Relaxed point defects in ZrSeS (P21/m)

Each is one defect in a periodic cell, named by the atoms that it adds and removes. Nearby atoms may have rearranged, and its site needn't be the most stable one. Unless it was free, the lattice is the bulk crystal's, which may come from another functional.

One Zr vacancy (S24Se24Zr23), relaxed in r2SCAN+rVV10:
71
Lattice="-12.9186 0 -0.0378 6.4593 -11.1958 0.0189 19.2021 0 12.2043" pbc="T T T"
Zr -8.097 -4.703 0.018
Zr -1.638 -4.626 0.037
Zr -4.823 -2.809 0.033
Zr 1.637 -6.52 0.052
Zr -4.989 -6.558 0.201
Zr 1.47 -2.772 0.22
S 0.459 -8.414 1.396
S -6.001 -0.916 1.378
S 6.912 -8.321 1.514
S 0.47 -4.71 1.49
S -5.989 -4.62 1.472
S 0.452 -1.009 1.496
Se 3.713 -10.263 1.598
Se -2.662 -6.67 1.574
Se 3.709 -6.514 1.638
Se -2.75 -2.815 1.619
Se 3.797 -2.66 1.593
Se 2.539 -8.391 4.502
Se 9.002 -8.402 4.526
Se 2.55 -4.664 4.517
Se 9.009 -4.666 4.536
Se -3.92 -0.939 4.483
Se 2.543 -0.928 4.507
S 5.775 -10.263 4.666
S 12.22 -10.263 4.683
S -0.693 -6.526 4.664
S 5.771 -6.524 4.68
S -0.689 -2.806 4.661
S 5.766 -2.804 4.682
Zr -1.734 -0.929 6.039
Zr 7.891 -10.263 6.138
Zr 14.345 -10.263 6.134
Zr 4.725 -8.4 6.058
Zr 11.177 -8.398 6.097
Zr 1.426 -6.531 6.111
Zr 7.892 -6.533 6.133
Zr 4.725 -4.665 6.09
Zr 11.184 -4.665 6.109
Zr 1.433 -2.797 6.114
Zr 7.885 -2.799 6.13
Zr 4.718 -0.932 6.078
S 6.84 -8.397 7.53
S 13.302 -8.403 7.545
S 6.848 -4.665 7.537
S 0.38 -0.933 7.511
S 6.842 -0.926 7.526
S 13.307 -4.665 7.556
Se 10.07 -10.263 7.7
Se 16.53 -10.263 7.694
Se 3.606 -6.544 7.687
Se 10.069 -6.532 7.704
Se 3.609 -2.798 7.685
Se 10.065 -2.785 7.706
Se 8.937 -8.365 10.601
Se 15.411 -8.4 10.594
Se 15.397 -0.965 10.62
Se 8.951 -0.93 10.575
S 12.068 -10.263 10.737
S 18.64 -10.263 10.748
S 18.642 -6.472 10.718
Se 15.389 -4.7 10.674
Se 8.93 -4.63 10.656
S 12.183 -2.858 10.699
S 12.203 -6.492 10.801
S 5.744 -2.838 10.782
Zr 17.71 -8.266 12.018
Zr 11.251 -1.064 11.999
Se 15.193 -10.263 12.105
Zr 11.229 -8.472 12.148
Zr 20.794 -10.263 12.19
Zr 17.688 -0.858 12.166
